Relaxed structures from a DFT study of these cases:
- an inhibitor layer of ethanol (bound by EtOH → C2H5O* + ½ H2) on bare W(110)
- a full inhibitor layer of ethanol (bound by EtOH → C2H5O* + ½ H2) on bare W(110)

They can include metastable forms and reference structures, such as a clean host or a free molecule. Learned potentials proposed many of the starting structures, and made any amorphous part.

A slab (C18H45O9W84), relaxed in r2SCAN+rVV10 with the first 42 atoms held:
156
Lattice="12.9382 0 0 -5.9863 11.47 0 0 0 25" pbc="T T F"
W 3.862 0.273 6
W 11.586 0.819 6
W 6.373 1.365 6
W 1.159 1.912 6
W 8.883 2.458 6
W 3.669 3.004 6
W -1.545 3.55 6
W 6.179 4.096 6
W 0.965 4.643 6
W 8.69 5.189 6
W 3.476 5.735 6
W -1.738 6.281 6
W 5.986 6.827 6
W 0.772 7.374 6
W 8.497 7.92 6
W 3.283 8.466 6
W -1.931 9.012 6
W 5.793 9.558 6
W 0.579 10.104 6
W -4.635 10.651 6
W 3.09 11.197 6
W 0 0 8.235
W 7.724 0.546 8.235
W 2.51 1.092 8.235
W 10.235 1.639 8.235
W 5.021 2.185 8.235
W -0.193 2.731 8.235
W 7.531 3.277 8.235
W 2.317 3.823 8.235
W 10.042 4.37 8.235
W 4.828 4.916 8.235
W -0.386 5.462 8.235
W 7.338 6.008 8.235
W 2.124 6.554 8.235
W -3.09 7.101 8.235
W 4.635 7.647 8.235
W -0.579 8.193 8.235
W 7.145 8.739 8.235
W 1.931 9.285 8.235
W -3.283 9.832 8.235
W 4.441 10.378 8.235
W -0.772 10.924 8.235
W 8.889 2.457 10.448
W 3.857 0.264 10.495
W 11.577 0.802 10.482
W 6.375 1.373 10.457
W 1.16 1.908 10.489
W 3.658 3 10.482
W -1.546 3.544 10.477
W 6.185 4.105 10.456
W 0.959 4.634 10.482
W 8.698 5.193 10.475
W 3.485 5.757 10.478
W -1.726 6.295 10.472
W 5.994 6.836 10.464
W 0.763 7.369 10.482
W 8.503 7.911 10.471
W 3.285 8.474 10.47
W -1.932 9.008 10.485
W 5.769 9.524 10.519
W 0.567 10.084 10.463
W -4.637 10.649 10.475
W 3.093 11.18 10.475
W 7.707 0.556 12.518
W 0.054 0.048 12.627
W 5.089 2.212 12.619
W 10.028 4.382 12.551
W 4.805 4.869 12.577
W 2.119 6.471 12.573
W 7.089 8.654 12.594
W -3.235 9.851 12.647
W 2.406 1.029 12.706
W 10.247 1.654 12.688
W -0.315 2.692 12.656
W 7.493 3.267 12.676
W 2.411 3.812 12.69
W -0.348 5.463 12.701
W 7.35 6.033 12.654
W -3.102 7.095 12.681
W -0.541 8.152 12.682
W 1.907 9.325 12.669
W 4.315 10.349 12.746
W -0.818 10.946 12.664
W 4.579 7.608 12.877
O 6.321 10.098 14.033
O 10.12 0.319 14.326
O 4.889 0.922 14.252
O 2.448 2.445 14.29
O -0.251 4.055 14.296
O 7.194 4.669 14.292
O -3.471 8.527 14.295
O 0.761 8.753 14.353
O 4.492 7.528 14.81
H 8.116 0.259 14.872
H 10.775 3.998 15.063
H 1.199 6.86 15.072
H 6.604 1.59 15.167
H 5.09 5.592 15.207
C 9.126 0.227 15.335
H 0.708 2.041 15.295
H -1.679 8.643 15.311
C 5.601 1.232 15.448
C -1.117 3.981 15.422
H 8.937 4.692 15.394
C 1.342 7.917 15.37
H 2.416 8.111 15.385
C 6.787 9.887 15.392
H -5.07 10.033 15.357
C 1.727 2.374 15.522
C 7.878 4.964 15.509
C -2.751 8.783 15.502
H 6.577 8.84 15.63
H 7.845 6.048 15.657
C 4.904 6.544 15.728
H 9.202 2.304 15.817
H -1.003 6.07 15.842
H -2.887 9.84 15.758
H 0.142 10.664 15.779
H 3.205 10.706 15.801
H 5.088 2.074 15.924
H -0.975 3.01 15.908
H 1.683 3.384 15.941
H 2.502 0.436 15.99
H 12.226 0.38 16.055
H 5.861 6.853 16.174
C 5.689 0.022 16.34
C 9.279 1.346 16.335
C -0.848 5.124 16.366
H 2.944 5.934 16.371
H -3.109 6.845 16.358
C 6.159 10.816 16.395
C 2.36 1.4 16.485
H 7.267 3.169 16.531
C -3.24 7.894 16.622
H 5.111 10.576 16.562
C 7.256 4.245 16.685
H 0.182 5.096 16.73
H -0.334 8.057 16.747
C 0.75 8.165 16.741
H -1.282 11.182 16.693
H 10.249 1.296 16.831
H 6.222 4.555 16.837
C 3.865 6.325 16.81
H 8.64 8.071 16.826
H 3.323 1.752 16.851
H 8.498 1.288 17.095
H 1.002 9.161 17.105
H 6.316 0.23 17.211
H -1.523 5.082 17.224
H 1.697 1.257 17.343
H 3.641 7.256 17.334
H 6.692 10.711 17.344
H 1.161 7.435 17.442
H 4.231 5.598 17.539
H -2.676 8.094 17.536
H 7.822 4.468 17.594
